Relaxed structures from a DFT study of Si substituting for Sc at the Σ11 (113)[1-10] symmetric tilt grain boundary in L12 Al3Sc

They can include metastable forms and reference structures, such as a clean host or a free molecule. Learned potentials proposed many of the starting structures, and made any amorphous part.

A bicrystal and its third vector (Al132Sc43Si), relaxed in r2SCAN:
176
Lattice="11.5587 0 -0.0004 -2.8897 9.5839 -0.0014 -0.001 -0.0042 27.6314" pbc="T T T"
Al 4.332 4.709 -0.002
Al 10.112 4.709 -0.001
Sc 1.444 4.838 0
Sc 7.222 4.839 0
Al 0.03 9.569 0
Al 2.856 9.568 0.001
Al 5.81 9.57 0.001
Al 8.636 9.57 0.001
Al -0.01 2.576 1.354
Al 2.896 2.577 1.353
Al 5.769 2.578 1.355
Al 8.676 2.577 1.354
Al 1.445 7.407 1.388
Al 7.224 7.407 1.387
Sc -1.444 7.4 1.472
Sc 4.334 7.399 1.47
Sc 4.333 0.415 2.612
Sc 10.112 0.416 2.615
Al 1.443 0.469 2.562
Al 7.223 0.469 2.561
Al 0.008 5.194 2.554
Al 2.879 5.194 2.557
Al 5.787 5.194 2.556
Al 8.658 5.194 2.553
Al 4.332 3.05 3.811
Sc 1.443 3.051 3.842
Sc 7.222 3.052 3.84
Al 10.113 3.052 3.811
Al -0.001 7.85 3.854
Al 2.889 7.849 3.854
Al 5.778 7.848 3.852
Al 8.668 7.85 3.851
Sc -1.448 5.665 5.036
Sc 4.334 5.659 5.045
Al 7.224 5.669 5.048
Al -0.001 0.877 5.068
Al 2.886 0.876 5.072
Al 5.781 0.877 5.071
Al 8.667 0.878 5.068
Al 1.441 5.67 5.053
Al -0.006 3.493 6.311
Al 2.883 3.491 6.313
Al 5.781 3.49 6.311
Al 8.669 3.495 6.309
Al -1.446 8.276 6.311
Sc 1.443 8.293 6.32
Al 4.334 8.281 6.306
Sc 7.225 8.286 6.306
Sc 1.444 1.303 7.545
Sc 7.221 1.312 7.541
Al 10.112 1.316 7.535
Al -0.009 6.094 7.532
Al 2.885 6.098 7.532
Al 5.782 6.096 7.533
Al 8.669 6.094 7.535
Al 4.339 1.316 7.563
Al 1.444 3.917 8.801
Sc 4.331 3.945 8.781
Al 7.208 3.918 8.801
Sc 10.111 3.92 8.813
Al 0.009 8.721 8.78
Al 2.887 8.727 8.774
Al 5.779 8.712 8.761
Al 8.673 8.713 8.775
Al -0.004 1.739 9.998
Al 8.65 1.739 9.992
Al 2.895 1.795 10.017
Al -1.455 6.531 10.024
Sc 1.44 6.52 9.984
Al 4.332 6.514 10.025
Sc 7.216 6.539 9.994
Al 5.726 1.763 10.096
Al 1.493 9.015 11.226
Sc 4.37 9.142 11.201
Sc -1.429 9.177 11.233
Al 2.925 4.32 11.335
Al 5.732 4.331 11.324
Al 0.019 4.376 11.281
Al 8.629 4.386 11.28
Al 7.23 9.123 11.268
Si 3.925 1.57 12.371
Sc 10.076 2.185 12.361
Al 1.417 2.194 12.507
Al 7.054 2.156 12.48
Al -0.013 6.969 12.462
Al 2.901 6.983 12.458
Al 5.786 7.005 12.465
Al 8.674 7.002 12.46
Al 8.641 0.02 13.82
Al 11.541 0.005 13.827
Sc 1.422 4.765 13.836
Sc 7.234 4.759 13.819
Al -1.455 4.854 13.811
Al 4.337 4.951 13.797
Al 2.97 9.507 13.787
Al -0.159 9.432 13.871
Sc 4.333 2.187 14.998
Al 1.418 2.182 15.227
Al 7.249 2.167 15.172
Al -0.026 6.965 15.181
Al 2.9 7.006 15.165
Al 5.767 7.023 15.16
Al 8.672 7.001 15.165
Sc 10.11 2.181 15.292
Al 2.899 4.368 16.321
Al 5.769 4.368 16.316
Al 1.44 9.144 16.31
Al 0.004 4.381 16.372
Al 8.654 4.382 16.36
Al 7.217 9.113 16.372
Sc -1.457 9.155 16.43
Sc 4.332 9.165 16.423
Al 2.907 1.743 17.593
Al 5.755 1.748 17.581
Al -1.452 6.528 17.626
Sc 1.447 6.538 17.622
Al 4.332 6.527 17.6
Sc 7.215 6.522 17.632
Al -0.001 1.735 17.659
Al 8.661 1.735 17.653
Al 1.446 3.911 18.833
Sc 4.331 3.925 18.828
Al 7.215 3.91 18.837
Sc 10.108 3.914 18.84
Al 0.003 8.715 18.855
Al 2.878 8.717 18.851
Al 5.777 8.704 18.867
Al 8.66 8.705 18.87
Sc 1.446 1.302 20.091
Al 4.331 1.314 20.079
Sc 7.214 1.304 20.087
Al 10.109 1.307 20.112
Al -0.002 6.089 20.097
Al 2.886 6.089 20.091
Al 5.774 6.085 20.096
Al 8.665 6.087 20.102
Al -0.002 3.488 21.326
Al 2.886 3.487 21.32
Al 5.775 3.486 21.321
Al 8.663 3.488 21.327
Al -1.448 8.269 21.319
Sc 1.441 8.281 21.318
Al 4.329 8.27 21.317
Sc 7.219 8.274 21.328
Al -0.001 0.869 22.564
Al 2.883 0.871 22.56
Al 5.779 0.87 22.559
Al 8.661 0.869 22.564
Sc -1.45 5.657 22.593
Al 1.441 5.663 22.578
Sc 4.331 5.656 22.585
Al 7.22 5.661 22.584
Sc 1.442 3.046 23.793
Al 4.331 3.045 23.818
Sc 7.219 3.045 23.794
Al 10.109 3.044 23.822
Al -0.003 7.842 23.778
Al 2.884 7.841 23.776
Al 5.775 7.84 23.78
Al 8.665 7.842 23.781
Sc 4.33 0.409 25.016
Sc 10.109 0.408 25.018
Al 1.441 0.462 25.07
Al 7.219 0.463 25.071
Al 0.005 5.187 25.077
Al 2.876 5.187 25.074
Al 5.784 5.186 25.077
Al 8.655 5.187 25.078
Sc -1.448 7.394 26.159
Al 1.44 7.4 26.245
Sc 4.328 7.393 26.159
Al 7.219 7.399 26.247
Al -0.012 2.57 26.276
Al 2.895 2.57 26.276
Al 5.765 2.571 26.277
Al 8.673 2.57 26.277
